Relaxed crystal structures

Ca2MnGaO5 (Ima2), relaxed in r2SCAN:
{"group": "Ima2", "cell": {"a": 14.921, "b": 5.546, "c": 5.308}, "sites": [["Ca", "8c", 0.1087, 0.0273, 0], ["Mn", "4a", 0, 0, 0.4887], ["Ga", "4b", 0.25, 0.5681, 0.0325], ["O", "4b", 0.25, 0.6219, 0.3859], ["O", "8c", 0.0129, 0.746, 0.2401], ["O", "8c", 0.1432, 0.0703, 0.4537]]}

SrLa3Mn2Ta2O12 (P1), relaxed in r2SCAN:
{"group": "P1", "cell": {"a": 5.696, "b": 5.779, "c": 8.05, "alpha": 88.99, "beta": 90.04, "gamma": 89.72}, "sites": [["Sr", "1a", 0.9925, 0.0431, 0.2475], ["La", "1a", 0.5115, 0.5556, 0.2435], ["La", "1a", 0.0087, 0.9479, 0.7557], ["La", "1a", 0.4909, 0.4438, 0.7553], ["Mn", "1a", 0, 0.4933, 0.0022], ["Mn", "1a", 0.5013, 0, 0.4979], ["Ta", "1a", 0.5026, -0.0023, 0.0024], ["Ta", "1a", -0.0014, 0.4982, 0.4983], ["O", "1a", 0.0944, 0.478, 0.2631], ["O", "1a", 0.4222, 0.9788, 0.2441], ["O", "1a", 0.9089, 0.5226, 0.7396], ["O", "1a", 0.5943, 0.0233, 0.7553], ["O", "1a", 0.6874, 0.2925, 0.046], ["O", "1a", 0.805, 0.7775, 0.4539], ["O", "1a", 0.3045, 0.7134, 0.948], ["O", "1a", 0.1933, 0.2188, 0.5573], ["O", "1a", 0.21, 0.192, 0.9506], ["O", "1a", 0.2784, 0.6949, 0.5498], ["O", "1a", 0.7929, 0.8033, 0.0338], ["O", "1a", 0.7145, 0.3107, 0.458]]}

LiMn3Nb8O16 (P3m1), relaxed in r2SCAN:
{"group": "P3m1", "cell": {"a": 5.874, "c": 11.526}, "sites": [["Li", "1c", "2/3", "1/3", 0.4722], ["Mn", "1b", "1/3", "2/3", 0.9735], ["Mn", "1b", "1/3", "2/3", 0.5286], ["Mn", "1c", "2/3", "1/3", 0.0298], ["Nb", "1a", 0, 0, 0.2522], ["Nb", "3d", 0.5016, 0.4984, 0.2533], ["Nb", "1a", 0, 0, 0.75], ["Nb", "3d", 0.5005, 0.4995, 0.7494], ["O", "1b", "1/3", "2/3", 0.1431], ["O", "1b", "1/3", "2/3", 0.3611], ["O", "3d", 0.8296, 0.1704, 0.1405], ["O", "3d", 0.8298, 0.1702, 0.3612], ["O", "1c", "2/3", "1/3", 0.6409], ["O", "1c", "2/3", "1/3", 0.8605], ["O", "3d", 0.1699, 0.8301, 0.6389], ["O", "3d", 0.1704, 0.8296, 0.8618]]}

LiMn3Nb8O16 (P2), relaxed in r2SCAN:
{"group": "P2", "cell": {"a": 5.069, "b": 5.856, "c": 10.982, "beta": 89.51}, "sites": [["Mn", "1a", 0, 0.982, 0], ["Mn", "1c", 0.5, 0.3455, 0], ["Mn", "1b", 0, 0.5174, 0.5], ["Li", "1d", 0.5, 0.882, 0.5], ["Nb", "2e", 0.3468, 0.0396, 0.2536], ["Nb", "2e", 0.3476, 0.5413, 0.2516], ["Nb", "2e", 0.8468, 0.2891, 0.2517], ["Nb", "2e", 0.8455, 0.7902, 0.2513], ["O", "2e", 0.6855, 0.0464, 0.1304], ["O", "2e", 0.6803, 0.5365, 0.1359], ["O", "2e", 0.1871, 0.2829, 0.131], ["O", "2e", 0.1803, 0.794, 0.1367], ["O", "2e", 0.6756, 0.037, 0.3639], ["O", "2e", 0.6845, 0.543, 0.3685], ["O", "2e", 0.1747, 0.2957, 0.3663], ["O", "2e", 0.1804, 0.7838, 0.3705]]}

Mn3Nb8O16 (Pmna), relaxed in r2SCAN:
{"group": "Pmna", "cell": {"a": 11.745, "b": 5.079, "c": 10.929}, "sites": [["Mn", "2a", 0, 0, 0], ["Mn", "4f", 0.3572, 0.5, 0], ["Nb", "4h", 0, 0.3521, 0.2479], ["Nb", "4g", 0.25, 0.3397, 0.25], ["Nb", "8i", 0.1267, 0.8472, 0.253], ["O", "4h", 0, 0.6931, 0.1376], ["O", "4h", 0, 0.6697, 0.3717], ["O", "8i", 0.2511, 0.6732, 0.1351], ["O", "8i", 0.121, 0.1724, 0.1356], ["O", "8i", 0.376, 0.1896, 0.1346]]}

MnNb3O6 (P6322), relaxed in r2SCAN:
{"group": "P6_322", "cell": {"a": 5.075, "c": 10.9}, "sites": [["Mn", "2c", "1/3", "2/3", 0.25], ["Nb", "2a", 0, 0, 0], ["Nb", "4f", "1/3", "2/3", 0.989], ["O", "12i", 0.6532, 0.9812, 0.1148]]}

Mn3Nb8O16 (Pmna), relaxed in r2SCAN+U:
{"group": "Pmna", "cell": {"a": 11.729, "b": 5.074, "c": 11.123}, "sites": [["Mn", "2a", 0, 0, 0], ["Mn", "4f", 0.3542, 0.5, 0], ["Nb", "4h", 0, 0.0135, 0.2608], ["Nb", "4g", 0.25, 0.0112, 0.25], ["Nb", "8i", 0.3756, 0.5103, 0.2581], ["O", "4h", 0, 0.694, 0.1366], ["O", "4h", 0, 0.6625, 0.3653], ["O", "8i", 0.2548, 0.6743, 0.1373], ["O", "8i", 0.1203, 0.167, 0.1382], ["O", "8i", 0.3723, 0.1921, 0.1361]]}

Mn3Nb8O16 (P-1), relaxed in r2SCAN:
{"group": "P-1", "cell": {"a": 6.804, "b": 7.569, "c": 7.885, "alpha": 87.06, "beta": 115.13, "gamma": 111.4}, "sites": [["Mn", "1c", 0, 0.5, 0], ["Mn", "2i", 0.5817, 0.7572, 0.3641], ["Nb", "2i", 0.062, 0.8683, 0.2328], ["Nb", "2i", 0.2296, 0.9367, 0.9514], ["Nb", "2i", 0.253, 0.2383, 0.1581], ["Nb", "2i", 0.2056, 0.5794, 0.7038], ["O", "2i", 0.2787, 0.7665, 0.1745], ["O", "2i", 0.813, 0.9196, 0.2746], ["O", "2i", 0.3235, 0.1071, 0.3905], ["O", "2i", 0.2054, 0.4105, 0.9163], ["O", "2i", 0.5337, 0.1847, 0.128], ["O", "2i", 0.0193, 0.3216, 0.2154], ["O", "2i", 0.0778, 0.6659, 0.4582], ["O", "2i", 0.574, 0.4899, 0.3278]]}

Mn3Nb8O16 (Cm), relaxed in r2SCAN:
{"group": "Cm", "cell": {"a": 11.603, "b": 11.737, "c": 5.068, "beta": 108.19}, "sites": [["Mn", "2a", 0.005, 0, 0.003], ["Mn", "4b", 0.0051, 0.3537, 0.5159], ["Nb", "2a", 0.7477, 0, 0.8478], ["Nb", "2a", 0.2575, 0, 0.8465], ["Nb", "4b", 0.7572, 0.2527, 0.8568], ["Nb", "4b", 0.7536, 0.1237, 0.3441], ["Nb", "4b", 0.7478, 0.3718, 0.3513], ["O", "2a", 0.8651, 0, 0.6036], ["O", "2a", 0.3683, 0, 0.5859], ["O", "4b", 0.8676, 0.2515, 0.5935], ["O", "4b", 0.8667, 0.121, 0.09], ["O", "4b", 0.8682, 0.3758, 0.115], ["O", "2a", 0.1378, 0, 0.4271], ["O", "2a", 0.6318, 0, 0.435], ["O", "4b", 0.1395, 0.2541, 0.4427], ["O", "4b", 0.1395, 0.1193, 0.9376], ["O", "4b", 0.138, 0.3718, 0.9233]]}
